Relaxed structures from a DFT study of a Si dangling bond (backed by three Si) near the interface of HfO2/nitrided SiO2 on Si(001)

They can include metastable forms and reference structures, such as a clean host or a free molecule. Learned potentials proposed many of the starting structures, and made any amorphous part.

A periodic cell (H7Hf66N16O244Si248, net moment 1 μB), relaxed in HSE06:
581
Lattice="10.8885 10.8885 0 -10.8885 10.8885 0 0.129 1.8907 38.3862" pbc="T T T"
O 0.236 6.116 0.011
O 0.227 17.006 0.024
O 2.231 8.247 0.066
O 2.207 19.147 0.054
Si 1.677 2.231 0.276
Si -3.863 7.469 0.347
Si 7.028 7.46 0.348
Si -1.737 9.764 0.339
Si 9.149 9.761 0.335
Si -4.361 12.135 0.306
Si 6.509 12.118 0.28
Si 1.667 13.122 0.281
Si -0.923 4.991 0.367
Si -6.176 10.553 0.446
Si -0.93 15.878 0.379
Si 3.855 4.431 0.528
Si 4.694 10.548 0.487
Si 3.855 15.317 0.518
Si 1.218 7.166 0.822
Si 1.211 18.059 0.825
Si 2.795 11.446 1.544
Si -8.071 11.453 1.542
Si -5.34 14.023 1.525
Si 5.541 14.009 1.509
Si 0.061 3.269 1.653
Si -2.649 5.955 1.66
Si -5.398 8.689 1.67
Si 5.476 8.671 1.662
Si 0.062 14.163 1.663
Si -2.648 16.846 1.673
Si -0.127 8.746 1.783
Si -2.757 11.307 1.783
Si 8.117 11.303 1.767
Si -0.128 19.642 1.787
Si 2.727 5.862 1.99
Si 2.734 16.758 1.98
Si -4.029 4.529 2.926
Si -9.478 10.107 2.95
Si -4.027 15.425 2.942
Si -1.333 1.868 2.966
Si 1.402 10.1 2.956
Si -6.762 12.772 3.004
Si -1.326 12.761 2.979
Si 4.126 12.762 2.993
Si -6.743 7.349 3.086
Si -1.422 7.332 3.138
Si 4.14 7.342 3.092
Si 6.8 9.949 3.144
Si -1.419 18.226 3.143
Si 1.33 4.501 3.225
Si -4.078 9.953 3.158
Si 1.338 15.399 3.223
Si 0.057 0.541 4.355
Si -2.692 3.216 4.356
Si -5.356 5.931 4.358
Si 5.531 5.933 4.368
Si -8.158 8.72 4.373
Si 2.729 8.718 4.376
Si -5.457 11.385 4.405
Si 0.058 11.429 4.364
Si 5.427 11.38 4.397
Si -2.689 14.108 4.364
Si 2.782 3.177 4.466
Si -0.026 5.955 4.463
Si -2.727 8.651 4.528
Si 8.157 8.655 4.524
Si 2.785 14.067 4.462
Si -0.021 16.848 4.465
Si 4.142 4.597 5.742
Si 1.386 7.332 5.746
Si -1.307 10.054 5.745
Si 9.581 10.056 5.74
Si -4.063 12.749 5.725
Si 6.822 12.745 5.717
Si 4.144 15.487 5.738
Si 1.39 18.225 5.746
Si 1.393 1.841 5.801
Si -1.376 4.572 5.787
Si -4.067 7.269 5.829
Si 6.822 7.273 5.832
Si -6.809 10.044 5.782
Si 4.078 10.044 5.782
Si 1.398 12.732 5.801
Si -1.37 15.464 5.79
Si 0.023 3.227 7.133
Si 2.767 5.961 7.086
Si -5.443 8.669 7.136
Si 0.022 8.678 7.11
Si 5.444 8.671 7.137
Si -2.695 11.399 7.088
Si 8.192 11.4 7.083
Si -5.408 14.111 7.104
Si 0.026 14.116 7.135
Si 5.481 14.11 7.099
Si 2.769 16.85 7.084
Si 0.021 19.569 7.108
Si -2.698 5.928 7.179
Si -8.154 11.377 7.172
Si 2.736 11.377 7.172
Si -2.697 16.819 7.179
Si -1.363 1.857 8.469
Si -4.082 4.573 8.489
Si 1.407 4.609 8.461
Si -6.787 7.298 8.485
Si -1.3 7.302 8.5
Si 4.1 7.297 8.485
Si -9.53 10.009 8.492
Si -4.046 10.044 8.469
Si 1.359 10.009 8.491
Si 6.843 10.046 8.468
Si -1.361 12.746 8.47
Si -6.778 12.774 8.488
Si 4.112 12.774 8.487
Si -4.081 15.463 8.49
Si 1.41 15.499 8.461
Si -1.298 18.193 8.5
Si -2.703 3.241 9.824
Si 2.754 3.265 9.849
Si 2.703 8.623 9.819
Si -2.694 8.658 9.825
Si 8.195 8.659 9.824
Si -5.406 11.419 9.841
Si -0.003 11.384 9.823
Si 5.484 11.42 9.841
Si 10.885 11.384 9.822
Si -2.702 14.13 9.824
Si 2.755 14.153 9.848
Si 2.703 19.511 9.818
Si 5.452 5.927 9.852
Si 0.092 5.956 9.876
Si 0.093 16.845 9.875
Si 5.452 16.815 9.852
Si 1.341 1.902 11.14
Si -6.827 10.005 11.088
Si 4.063 10.006 11.088
Si 1.342 12.79 11.14
Si -1.305 4.571 11.165
Si -4.036 7.266 11.173
Si -1.317 9.989 11.19
Si -4.081 12.846 11.212
Si 6.807 12.846 11.213
Si -1.305 15.46 11.164
Si -4.036 18.156 11.173
Si -1.317 20.878 11.19
Si 4.079 4.63 11.271
Si 1.47 7.268 11.306
Si 4.079 15.519 11.271
Si 1.47 18.157 11.305
Si -5.521 8.587 12.415
Si 5.367 8.588 12.415
Si -8.184 11.392 12.402
Si -2.681 11.435 12.431
Si 2.705 11.392 12.402
Si 8.207 11.436 12.431
Si -2.621 5.925 12.541
Si -2.621 16.814 12.541
Si 0.028 3.247 12.575
Si 0.066 8.632 12.586
Si 0.028 14.135 12.575
Si -5.442 14.217 12.647
Si 5.447 14.217 12.648
Si 0.066 19.521 12.585
Si 2.83 5.951 12.802
Si 2.83 16.84 12.802
Si -4.182 10.083 13.534
Si 6.707 10.083 13.534
Si 1.431 10.045 13.847
Si -6.912 12.766 13.791
Si 3.977 12.767 13.791
Si 1.43 20.933 13.847
Si -1.347 12.701 13.869
Si 9.541 12.701 13.87
Si -1.248 7.255 13.967
Si -4.018 15.592 14.021
Si 6.871 15.592 14.023
Si -1.248 18.144 13.967
Si 1.358 4.566 14.079
Si 1.358 15.454 14.079
Si -6.581 7.325 14.164
Si 4.308 7.325 14.164
Si -3.058 8.491 14.695
Si -3.058 19.379 14.695
Si -5.7 11.168 14.928
Si 5.188 11.168 14.928
Si -2.526 3.343 15.188
Si -7.864 9 15.211
Si 3.025 9 15.212
Si -10.684 11.518 15.19
Si 0.205 11.519 15.19
Si -2.526 14.232 15.186
Si -4.409 6.714 15.317
Si -8.475 13.723 15.275
Si 2.413 13.723 15.275
Si -4.409 17.602 15.317
Si -0.297 5.593 15.477
Si -0.297 16.481 15.476
O -1.388 4.411 15.587
O -6.745 10.122 15.611
O 4.145 10.123 15.612
O -1.388 15.3 15.587
O -9.613 12.623 15.765
O 1.276 12.623 15.765
H -2.883 9.133 16.003
H 8.006 9.133 16.004
O -4.941 11.911 16.123
O 5.948 11.912 16.122
O -0.532 10.717 16.41
O -0.532 21.605 16.409
H -7.787 14.218 16.487
H 3.101 14.219 16.487
O 2.277 8.577 16.599
O -3.062 13.63 16.603
O 7.827 13.63 16.605
O 2.277 19.464 16.598
O -3.651 6.741 16.861
O -3.651 17.63 16.862
O -0.087 5.866 17.085
O -0.087 16.754 17.084
Si -3.9 12.396 17.219
Si 6.989 12.397 17.219
O -2.91 11.169 17.545
O 7.978 11.168 17.545
Si -1.498 10.389 17.653
Si 9.39 10.389 17.652
O 2.282 6.284 17.813
O -6.437 7.815 17.816
O 4.452 7.816 17.817
O -1.668 8.756 17.792
O 2.282 17.172 17.813
O -1.668 19.643 17.792
Si 2.823 7.795 17.919
Si 2.823 18.683 17.918
Si -2.938 7.736 17.985
Si -2.938 18.624 17.986
Si 0.874 5.694 18.383
O -4.823 12.902 18.44
O 6.065 12.903 18.439
Si 0.873 16.582 18.383
O -4.092 8.761 18.453
O 6.797 8.76 18.455
O 1.414 4.171 18.768
O 1.413 15.059 18.768
O -6.675 14.834 18.851
O 4.211 14.834 18.851
O -0.815 11.027 18.982
O 10.073 11.026 18.981
Si -5.477 8.227 19.056
Si 5.412 8.226 19.057
O -2.617 6.733 19.264
Si -5.251 14.186 19.297
Si 5.636 14.186 19.297
O -2.616 17.621 19.265
N 2.391 8.349 19.434
N 2.391 19.237 19.432
Si 2.797 4.228 19.637
Si 2.796 15.116 19.637
N -4.002 15.226 19.59
N 6.885 15.227 19.59
O 0.262 6.4 19.72
O 0.261 17.289 19.72
O -8.163 11.084 19.84
O 2.727 11.084 19.843
O -5.167 6.889 19.929
O 5.721 6.888 19.929
O -6.07 9.419 19.953
O 4.819 9.418 19.955
Si -3.865 5.934 20.053
Si -3.865 16.822 20.054
Si -7.669 9.585 20.213
Si 3.22 9.584 20.215
Si -1.307 11.758 20.324
Si 9.581 11.758 20.322
O -2.495 12.8 20.315
O 8.393 12.801 20.312
O 2.794 5.538 20.548
O 2.792 16.426 20.549
O -8.051 13.8 20.671
O 2.837 13.8 20.672
O 0.079 1.687 20.902
O 0.079 12.576 20.904
O -5.419 13.58 20.907
O 5.468 13.579 20.907
O -1.102 4.228 21.102
O -1.102 15.116 21.104
Hf 1.809 7.283 21.179
Hf 1.808 18.173 21.178
O -1.477 10.592 21.415
O 9.408 10.592 21.414
Hf -3.144 14.433 21.439
Hf 7.743 14.434 21.437
Hf -1.137 6.338 21.498
Hf -1.137 17.227 21.498
O -0.112 8.26 21.594
Hf -8.955 11.519 21.579
Hf 1.933 11.517 21.581
O -0.113 19.149 21.592
N -3.296 5.714 21.655
Si -6.817 13.661 21.728
Si 4.071 13.66 21.728
N -3.296 16.602 21.657
N -8.204 9.44 21.846
N 2.685 9.439 21.848
Si -0.286 3.031 21.871
Si -0.285 13.919 21.873
O -2.546 8.218 21.968
O -2.547 19.106 21.967
Si -1.296 9.204 22.178
Si -1.298 20.093 22.176
O 0.653 5.89 22.297
O 0.653 16.78 22.296
O -7.295 12.298 22.483
O 3.592 12.298 22.484
O 1.067 3.331 22.629
O 1.068 14.221 22.631
O -1.555 13.394 22.736
O 9.332 13.394 22.733
O 2.985 6.754 22.85
O -6.81 14.87 22.802
O 4.079 14.869 22.801
O 2.986 17.644 22.847
O -5.405 8.164 23.043
O 5.483 8.163 23.045
Hf -3.766 7.149 23.247
Hf -3.766 18.037 23.248
Hf 2.152 4.954 23.408
O -3.873 14.303 23.39
O 7.013 14.302 23.387
Hf 2.153 15.845 23.406
O -9.516 11.309 23.504
O 1.373 11.308 23.506
O -1.663 6.337 23.648
O -1.663 17.225 23.648
Hf -7.24 8.534 23.663
Hf 3.648 8.533 23.665
O -1.181 20.487 23.749
O -1.179 9.598 23.75
O 1.461 8.373 24.312
O 1.461 19.263 24.309
Hf -2.519 13.195 24.543
Hf 8.367 13.194 24.539
Hf -5.536 15.018 24.545
Hf 5.352 15.018 24.545
Hf -7.811 12.162 24.585
Hf 3.076 12.162 24.588
O -5.942 13.007 24.626
O 4.944 13.006 24.627
O -4.502 5.887 24.758
O -3.773 11.575 24.76
O 7.113 11.574 24.758
O -4.502 16.776 24.76
Hf 0.575 9.996 24.948
Hf 0.574 20.885 24.945
O 1.087 5.655 24.976
O -7.294 10.278 25.03
O 3.594 10.278 25.033
O 1.087 16.544 24.973
O 3.61 4.915 25.137
O -3.381 8.298 25.056
O -1.066 11.836 25.084
O 9.822 11.837 25.08
O -8.835 13.902 25.055
O 2.052 13.9 25.061
O 3.609 15.803 25.134
O -3.383 19.187 25.057
O -0.976 3.661 25.184
O -0.974 14.548 25.189
Hf -0.945 5.65 25.336
Hf -2.568 10.1 25.347
Hf 8.319 10.1 25.347
Hf -0.945 16.538 25.336
O 3.747 7.646 25.494
O 3.746 18.535 25.491
Hf 0.337 2.294 25.964
Hf 1.953 7.235 26.004
O -9.385 11.504 26.007
O 1.503 11.502 26.011
Hf 0.336 13.181 25.973
Hf 1.952 18.124 26.001
O -0.932 9.472 26.286
O -0.933 20.361 26.283
O -3.169 13.473 26.437
O 7.714 13.477 26.43
Hf -3.973 6.867 26.538
Hf -5.103 12.311 26.473
Hf 5.783 12.31 26.473
Hf -3.974 17.755 26.54
O -2.393 5.757 26.623
O -5.551 14.49 26.614
O 5.334 14.49 26.614
O -2.393 16.646 26.623
O -7.225 12.505 26.696
O 3.663 12.504 26.698
O 1.444 9.073 26.755
Hf -7.662 14.672 26.84
Hf 3.224 14.673 26.84
O 1.443 19.962 26.752
O -0.012 6.696 27.042
O -0.011 17.583 27.04
Hf -7.818 10.401 27.195
Hf 3.07 10.401 27.199
O -5.303 8.192 27.34
O 5.585 8.191 27.344
O -3.182 10.896 27.275
O 7.704 10.899 27.275
O -5.784 10.64 27.548
O 1.404 3.245 27.591
O 2.622 5.938 27.632
O 5.104 10.639 27.552
O -0.648 12.699 27.637
O 10.239 12.702 27.627
O 1.404 14.134 27.598
O 2.622 16.826 27.629
O -5.031 16.66 27.938
O 5.856 16.66 27.932
O -2.787 8.224 27.997
Hf -0.795 8.489 27.993
O -2.788 19.113 27.995
Hf -0.796 19.376 27.989
Hf -2.589 12.711 28.264
Hf 8.299 12.719 28.256
O -4.664 12.847 28.419
O 6.225 12.849 28.418
Hf -4.316 9.558 28.534
Hf 6.573 9.557 28.537
Hf 4.401 7.174 28.638
O 3.094 8.794 28.642
Hf 4.401 18.062 28.632
O 3.094 19.683 28.638
O -8.962 11.228 28.669
O 1.927 11.228 28.675
O -6.998 14.714 28.84
O 3.888 14.712 28.84
Hf -4.947 14.804 28.807
Hf 5.939 14.806 28.806
Hf 0.9 5.731 28.86
Hf 0.901 16.619 28.858
Hf -10.156 12.864 29.195
Hf 0.735 12.865 29.205
O 0.56 7.668 29.349
O -0.566 10.018 29.271
O -2.959 14.485 29.341
O 7.927 14.49 29.339
O 0.559 18.556 29.345
O -0.566 20.907 29.263
O -0.178 4.077 29.533
O -0.178 14.968 29.537
O -5.261 8.309 29.836
O 5.627 8.309 29.843
Hf 1.534 9.592 29.938
Hf 1.532 20.482 29.933
O -1.354 12.589 29.977
O 9.53 12.588 29.965
O 2.067 5.671 30.349
O -3.523 10.495 30.271
O 7.375 10.484 30.275
O 2.069 16.563 30.346
O 4.644 16.945 30.344
O 4.639 6.06 30.352
O -8.894 13.761 30.609
O 1.994 13.761 30.621
Hf -7.464 15.264 30.796
Hf 3.424 15.266 30.797
Hf -1.58 3.679 30.915
O 0.844 11.612 30.949
O -5.371 14.465 30.89
O 5.514 14.464 30.887
Hf -1.581 14.569 30.916
O 0.839 22.499 30.937
O -2.055 5.579 31.162
O -7.884 9.805 31.178
O 3.01 9.806 31.179
Hf -1.156 10.923 31.21
O -2.064 16.466 31.161
Hf -1.161 21.811 31.198
O 0.174 9.268 31.646
O 0.167 20.155 31.637
Hf -5.389 7.472 31.729
Hf 5.489 7.471 31.739
Si -4.185 10.673 31.845
Si 6.709 10.668 31.847
N -5.339 11.956 32.066
N 5.555 11.952 32.056
Si 6.035 13.552 32.15
Si -4.854 13.555 32.158
O -3.174 13.66 32.315
O 7.713 13.661 32.305
O 0.163 4.126 32.363
N -5.167 9.391 32.37
N 5.724 9.39 32.378
Hf -9.705 13.163 32.395
Hf 1.186 13.156 32.411
O 0.156 15.005 32.366
Si -2.4 6.387 32.523
Si -2.408 17.274 32.521
O -3.975 6.495 32.645
O 0.556 6.684 32.646
O -1.758 7.893 32.559
Hf -6.883 10.47 32.649
Hf 4.012 10.477 32.647
N -0.784 12.638 32.585
N 10.098 12.654 32.56
O -3.982 17.381 32.647
O 0.547 17.565 32.634
O -1.766 18.779 32.551
Si -0.164 8.141 32.743
N -2.717 10.983 32.652
N 8.176 10.983 32.652
Si -0.171 19.024 32.731
O -7.807 14.756 32.813
O 3.089 14.768 32.815
O 4.013 6.98 32.917
O 4.017 17.882 32.899
Si -2.308 12.487 33.289
Si 8.583 12.492 33.278
Si 0.001 5.356 33.399
Si -0.004 16.241 33.397
O -8.297 12.055 33.488
O 2.611 12.064 33.512
O -5.328 14.333 33.5
O 5.566 14.322 33.497
O -1.594 5.576 33.693
O -1.598 16.464 33.691
O 2.962 9.508 34.024
O 2.95 20.396 34.031
Si -6.758 14.774 34.077
Si 4.144 14.788 34.073
O 0.346 8.694 34.167
O 0.341 19.571 34.156
Si 3.971 6.816 34.512
Si 3.984 17.714 34.494
O 0.712 5.041 34.822
Si 1.84 8.663 34.792
O 0.711 15.923 34.816
O 4.277 16.173 34.849
Si 1.832 19.53 34.783
O -2.609 12.773 34.874
O 8.29 12.779 34.863
O -9.853 13.399 34.871
O 1.048 13.39 34.892
O -6.653 16.156 34.867
O 2.485 7.197 35.033
Si -8.395 12.638 35.015
Si 2.521 12.655 35.039
O 2.488 18.066 35.005
O -5.749 7.714 35.232
O 5.137 7.696 35.247
O -7.225 13.709 35.209
O 3.671 13.746 35.22
Si 0.436 3.774 35.787
Si 0.435 14.661 35.789
O -1.149 3.692 36.004
O -1.152 14.578 35.994
O 1.618 9.322 36.236
O 1.601 20.148 36.244
O -8.355 11.659 36.253
O 2.618 11.702 36.299
Si -2.219 13.403 36.332
Si 8.671 13.401 36.326
Si -5.75 8.338 36.718
Si 5.148 8.337 36.726
O -6.65 9.687 36.691
O 4.271 9.704 36.699
Si -8.164 10.193 36.893
Si 2.76 10.218 36.91
O 7.376 13.97 37.146
O 1.211 3.71 37.184
O -3.505 13.979 37.163
O 1.197 14.607 37.191
O -4.308 8.733 37.323
O 6.597 8.713 37.324
O -1.35 12.384 37.271
O 9.534 12.377 37.264
H -6.288 12.094 37.418
H -1.306 6.365 37.459
H -1.313 17.251 37.471
O 4.479 7.24 37.684
O 4.487 18.11 37.665
O 2.912 5.259 38.296
O -2.636 10.473 38.284
O 8.252 10.466 38.286
O 2.905 16.146 38.298
